Relaxed surfaces of Pd5Se (C2/m)

Miller indices refer to the conventional cell with roughly a = 9.3 Å, b = 4.4 Å, c = 5.5 Å, beta = 122.7°. A slab's termination, or an adsorbate's site, needn't be the most stable one. Unless it was free, the lattice is the bulk crystal's, which may come from another functional.

A (51-4) slab (65 Pd and 13 Se atoms), relaxed in r2SCAN with the first 18 atoms held:
78
Lattice="8.1757 0 0 0.3097 8.9082 0 0 0 31.6219" pbc="T T F"
Pd 6.667 0.567 14.345
Pd 3.907 0.403 14.544
Pd 6.662 4.687 14.502
Se 4.062 4.857 14.544
Pd 1.462 5.027 14.586
Pd 1.147 0.239 14.742
Pd 3.145 2.844 15.613
Pd 0.385 2.68 15.811
Pd 3.14 6.964 15.769
Se 0.54 7.134 15.811
Pd 6.115 7.304 15.853
Pd 5.801 2.516 16.009
Pd 7.798 5.121 16.88
Pd 7.484 0.333 17.036
Se 4.884 0.503 17.078
Pd 2.284 0.674 17.12
Pd 5.039 4.958 17.078
Pd 2.279 4.794 17.276
Se 6.214 1.277 7.764
Se 1.638 4.199 7.959
Pd 3.097 2.276 8.292
Pd 0.199 2.169 8.399
Pd 3.014 7.036 8.357
Pd 5.618 3.36 8.791
Pd 5.634 6.257 8.957
Pd 4.622 0.054 9.061
Pd 7.914 4.699 9.419
Pd 7.701 8.771 9.499
Pd 3.33 4.715 9.602
Pd 1.989 0.298 9.773
Pd 1.494 2.839 10.648
Pd 1.34 6.661 10.555
Se 7.141 6.77 10.825
Pd 4.124 2.254 10.856
Pd 3.986 7.122 10.892
Pd 6.934 2.384 10.97
Pd 5.678 4.814 11.37
Pd 5.652 0.026 11.845
Pd 0.371 0.399 12.023
Se 3.099 0.354 12.111
Pd 0.263 4.647 12.206
Pd 3.097 4.701 12.268
Pd 2.321 7.226 13.08
Pd 1.993 2.38 13.256
Se 7.605 2.587 13.307
Pd 5.012 2.761 13.323
Pd 7.755 7.055 13.341
Pd 5.027 6.798 13.425
Pd 4.228 7.47 18.196
Pd 3.934 2.599 18.299
Se 1.341 2.774 18.315
Pd 1.501 7.213 18.281
Pd 6.952 2.98 18.366
Pd 6.935 7.043 18.542
Pd 0.507 0.713 19.416
Pd 5.848 0.66 19.354
Se 5.847 5.007 19.511
Pd 0.399 4.962 19.598
Pd 3.294 5.335 19.777
Pd 3.268 0.546 20.252
Pd 2.011 2.977 20.652
Pd 5.269 7.146 20.73
Pd 4.821 3.106 20.766
Se 2.114 7.498 20.797
Pd 7.452 2.522 20.974
Pd 7.915 7.607 21.067
Pd 6.957 5.062 21.848
Pd 5.616 0.646 22.019
Pd 1.555 5.498 22.123
Pd 1.032 0.661 22.203
Pd 4.324 5.307 22.561
Pd 3.622 8.012 22.665
Pd 3.328 2 22.831
Pd 0.571 3.191 23.223
Pd 5.848 3.085 23.33
Pd 6.241 7.232 23.265
Se 7.307 1.162 23.663
Se 2.732 4.083 23.858

A (11-2) slab (25 Pd and 5 Se atoms), relaxed in r2SCAN:
30
Lattice="5.1038 0 0 1.3165 8.069 0 0 0 23.4868" pbc="T T F"
Pd 5.218 2.846 7.135
Pd 3.728 6.695 7.234
Se 3.288 4.311 7.326
Pd 1.08 5.442 7.298
Pd 2.555 1.387 7.386
Pd 0.022 0.108 7.482
Pd 1.875 3.398 9.236
Se 1.307 0.856 9.468
Pd 4.558 4.865 9.478
Pd 4.713 7.624 9.52
Pd 4.3 2.11 9.56
Pd 2.095 6.327 9.666
Pd 5.104 0.086 11.639
Pd 2.876 4.291 11.569
Pd 2.659 1.545 11.743
Se 5.869 5.58 11.743
Pd 5.318 3.005 11.847
Pd 3.759 6.869 11.918
Pd 4.539 4.833 13.82
Pd 1.018 0.981 13.927
Se 4.012 2.235 14.019
Pd 1.922 3.536 13.967
Pd 2.077 6.295 14.008
Pd 4.76 7.762 14.251
Pd 5.297 2.983 16.005
Pd 2.764 1.704 16.101
Pd 5.555 5.718 16.189
Se 3.347 6.849 16.16
Pd 2.907 4.465 16.253
Pd 0.1 0.245 16.352

A (310) slab (25 Pd and 5 Se atoms), relaxed in r2SCAN:
30
Lattice="5.4354 0 0 -2.497 7.6294 0 0 0 23.5243" pbc="T T F"
Pd 0.807 6.283 7.237
Pd 1.846 1.289 7.279
Se 2.413 3.73 7.27
Pd 4.568 1.014 7.391
Pd -0.037 3.654 7.43
Pd -1.812 6.328 7.624
Pd 3.385 2.627 9.258
Pd 1.861 5.001 9.385
Se 2.644 7.608 9.511
Pd 0.164 7.565 9.573
Pd -0.778 4.936 9.722
Pd 0.749 2.258 9.765
Pd 3.304 6.377 11.523
Pd 4.302 1.304 11.6
Se -0.221 3.693 11.762
Pd 2.497 3.693 11.762
Pd 0.692 6.082 11.924
Pd 1.69 1.009 12.001
Pd 0.337 2.45 13.802
Pd -1.19 5.128 13.759
Se -0.147 7.408 14.014
Pd 2.333 7.451 13.952
Pd 3.133 2.386 14.139
Pd 1.609 4.759 14.267
Pd 1.37 1.059 15.9
Pd -0.405 3.733 16.094
Pd 0.426 6.373 16.133
Pd 3.148 6.098 16.245
Pd 4.187 1.104 16.287
Se 2.581 3.656 16.255

A (101) slab (35 Pd and 7 Se atoms), relaxed in r2SCAN:
42
Lattice="4.3814 0 0 0 12.9935 0 0 0 24.4273" pbc="T T F"
Se 2.191 1.764 6.364
Pd 0 10.944 7.396
Pd 2.191 12.594 7.361
Pd 0 1.675 7.493
Se 0 7.214 7.581
Pd 2.191 9.256 7.552
Pd 2.191 3.419 8.119
Pd 0 4.949 8.559
Pd 2.191 6.692 8.696
Pd 0 8.989 9.231
Pd 0 12.74 9.337
Pd 2.191 1.158 9.587
Pd 2.191 11.036 9.601
Pd 0 2.684 10.019
Pd 2.191 4.606 10.52
Pd 0 6.538 10.776
Pd 2.191 8.521 10.753
Se 0 10.999 10.976
Pd 2.191 2.195 11.998
Pd 0 0.095 12.214
Pd 0 4.208 12.154
Se 2.191 6.591 12.214
Pd 0 8.975 12.273
Pd 2.191 10.988 12.429
Se 0 2.184 13.451
Pd 2.191 4.662 13.674
Pd 0 6.645 13.651
Pd 2.191 8.576 13.907
Pd 0 10.499 14.409
Pd 2.191 2.147 14.826
Pd 2.191 12.025 14.841
Pd 0 0.443 15.091
Pd 0 4.194 15.196
Pd 2.191 6.491 15.731
Pd 0 8.233 15.869
Pd 2.191 9.763 16.308
Se 0 5.969 16.846
Pd 2.191 3.927 16.875
Pd 0 11.508 16.934
Pd 0 2.239 17.032
Pd 2.191 0.589 17.066
Se 2.191 11.419 18.063

A (100) slab (40 Pd and 8 Se atoms), relaxed in r2SCAN:
48
Lattice="5.4354 0 0 0 8.7628 0 0 0 29.7797" pbc="T T F"
Se 2.969 0 7.271
Pd 5.406 0 7.481
Pd 3.59 2.12 8.364
Pd 3.59 6.643 8.364
Pd 0.856 2.312 8.628
Pd 0.856 6.451 8.628
Pd 1.997 0 9.478
Pd 2.242 4.381 9.504
Pd 4.849 4.381 9.753
Pd 4.643 0 10.117
Se 0.282 2.175 10.999
Pd 2.841 2.15 11.031
Se 0.282 6.588 10.999
Pd 2.841 6.613 11.031
Pd 1.095 4.381 12.076
Pd 1.08 0 12.165
Pd 3.759 4.381 12.358
Pd 3.698 0 12.66
Pd 5.055 2.192 13.365
Pd 5.055 6.57 13.365
Pd 2.255 2.295 13.81
Pd 2.255 6.468 13.81
Se 3.327 4.381 14.775
Pd 0.507 0 14.908
Pd 0.376 4.381 14.872
Se 2.991 0 15.005
Pd 4.063 2.086 15.969
Pd 4.063 6.677 15.969
Pd 1.263 2.189 16.414
Pd 1.263 6.574 16.414
Pd 2.62 4.381 17.12
Pd 2.56 0 17.422
Pd 5.238 4.381 17.615
Pd 5.223 0 17.704
Pd 3.477 2.231 18.748
Pd 3.477 6.531 18.748
Se 0.601 2.207 18.781
Se 0.601 6.556 18.781
Pd 1.676 4.381 19.662
Pd 1.47 0 20.027
Pd 4.076 0 20.276
Pd 4.321 4.381 20.302
Pd 0.027 2.069 21.152
Pd 0.027 6.693 21.152
Pd 2.728 2.262 21.416
Pd 2.728 6.501 21.416
Pd 0.912 4.381 22.298
Se 3.35 4.381 22.509

A (13-1) slab (80 Pd and 16 Se atoms), relaxed in r2SCAN with the first 34 atoms held:
96
Lattice="9.096 0 0 3.2629 14.3873 0 0 0 25.5622" pbc="T T F"
Pd 1.893 3.466 10.855
Pd 8.073 10.66 10.855
Pd 9.001 5.385 11.156
Pd 6.085 12.579 11.156
Pd 1.055 0.428 11.371
Pd 7.235 7.621 11.371
Pd 8.385 2.664 11.585
Pd 5.468 9.858 11.585
Pd 6.397 4.583 11.887
Pd 3.48 11.777 11.887
Se 4.865 6.494 12.076
Se 11.044 13.688 12.076
Pd 6.249 1.211 12.265
Pd 3.332 8.405 12.265
Pd 4.261 3.13 12.567
Pd 10.441 10.324 12.567
Pd 2.495 5.366 12.781
Pd 8.674 12.56 12.781
Pd 3.645 0.409 12.996
Pd 9.824 7.603 12.996
Pd 1.657 2.328 13.297
Pd 7.836 9.521 13.297
Se 9.221 4.239 13.486
Se 6.304 11.432 13.486
Pd 7.688 6.15 13.675
Pd 4.772 13.343 13.675
Pd 8.617 0.875 13.977
Pd 5.701 8.068 13.977
Pd 6.85 3.111 14.191
Pd 3.934 10.305 14.191
Pd 5.084 5.347 14.406
Pd 11.263 12.541 14.406
Pd 6.013 0.072 14.708
Pd 3.096 7.266 14.708
Se 9.581 13.432 6.637
Pd 8.242 0.17 7.438
Pd 11.014 11.774 7.711
Pd 5.254 3.957 7.752
Se 4.151 6.159 7.93
Pd 5.472 0.893 7.954
Pd 2.454 8.026 8.017
Pd 4.183 10.215 8.15
Pd 7.574 2.728 8.279
Pd 8.276 12.244 8.321
Pd 1.983 5.061 8.414
Pd 3.201 2.537 8.486
Pd 9.452 9.8 8.483
Pd 6.107 14.227 8.693
Se 8.702 4.752 8.768
Pd 8.851 7.237 8.782
Se 5.942 11.689 8.817
Pd 0.775 1.625 8.979
Pd 6.746 9.258 8.994
Pd 6.558 5.839 9.279
Pd 3.754 12.942 9.3
Pd 4.63 7.81 9.793
Pd 7.609 0.55 9.971
Pd 5.587 2.608 10.101
Pd 2.579 9.827 10.119
Pd 4.086 4.97 10.245
Pd 10.266 12.172 10.301
Pd 8.271 14.047 10.438
Pd 2.045 6.859 10.483
Se 3.355 1.478 10.679
Se 9.493 8.678 10.696
Se 4.551 2.06 14.883
Se 10.771 9.248 14.866
Pd 2.898 3.879 15.124
Pd 9.123 11.067 15.079
Pd 9.999 5.754 15.261
Pd 7.082 12.956 15.317
Pd 8.59 8.099 15.444
Pd 2.319 0.931 15.461
Pd 9.393 2.989 15.591
Pd 6.538 10.116 15.77
Pd 7.414 4.984 16.262
Pd 4.61 12.087 16.283
Pd 7.131 1.914 16.583
Pd 4.423 8.668 16.568
Se 5.227 6.237 16.746
Pd 11.413 10.689 16.78
Se 11.563 13.174 16.795
Pd 5.062 3.699 16.869
Pd 4.705 1.001 17.076
Pd 10.813 8.126 17.079
Pd 9.185 12.865 17.148
Pd 2.893 5.682 17.241
Pd 0.332 0.811 17.283
Pd 6.986 7.711 17.412
Pd 8.715 9.9 17.545
Pd 2.433 2.646 17.608
Se 7.018 11.767 17.632
Pd 5.915 13.969 17.81
Pd 9.251 6.152 17.851
Pd 8.76 3.369 18.124
Se 1.587 4.494 18.925

A (51-3) slab (35 Pd and 7 Se atoms), relaxed in r2SCAN with the first 15 atoms held:
42
Lattice="5.3337 0 0 2.2743 11.4834 0 0 0 24.8779" pbc="T T F"
Pd 2.306 0.754 10.671
Pd 4.729 7.015 10.932
Pd 4.878 1.793 11.193
Se 2.692 3.124 11.686
Pd 2.298 8.131 11.66
Pd 5.36 9.599 11.711
Pd 5.84 4.454 12.178
Pd 2.929 10.715 12.439
Pd 3.078 5.493 12.7
Pd 3.558 0.347 13.167
Pd 1.286 1.816 13.218
Se 6.226 6.823 13.192
Pd 4.04 8.154 13.684
Pd 4.189 2.931 13.946
Pd 6.613 9.192 14.207
Pd 2.696 4.576 7.737
Se 1.453 6.712 7.66
Pd 5.324 4.789 7.888
Pd 5.471 11.136 8.289
Pd 3.771 7.09 8.475
Pd 0.589 0.688 8.581
Pd 3.767 2.303 8.649
Pd 6.188 8.543 9.144
Pd 1.278 3.17 9.614
Pd 3.576 9.555 9.671
Pd 1.706 5.95 10.045
Pd 4.04 4.505 10.184
Se 6.923 10.862 10.177
Pd 4.908 5.423 14.719
Se 4.299 10.557 14.662
Pd 1.904 3.991 14.848
Pd 5.347 0.375 15.183
Pd 2.303 6.754 15.248
Pd 2.748 1.401 15.719
Pd 5.111 7.63 16.34
Pd 5.171 2.832 16.418
Pd 2.908 9.389 16.374
Pd 5.689 10.321 16.592
Pd 3.723 5.011 17.089
Se 2.125 3.166 17.226
Pd 6.349 5.375 17.256
Se 2.981 7.279 17.6
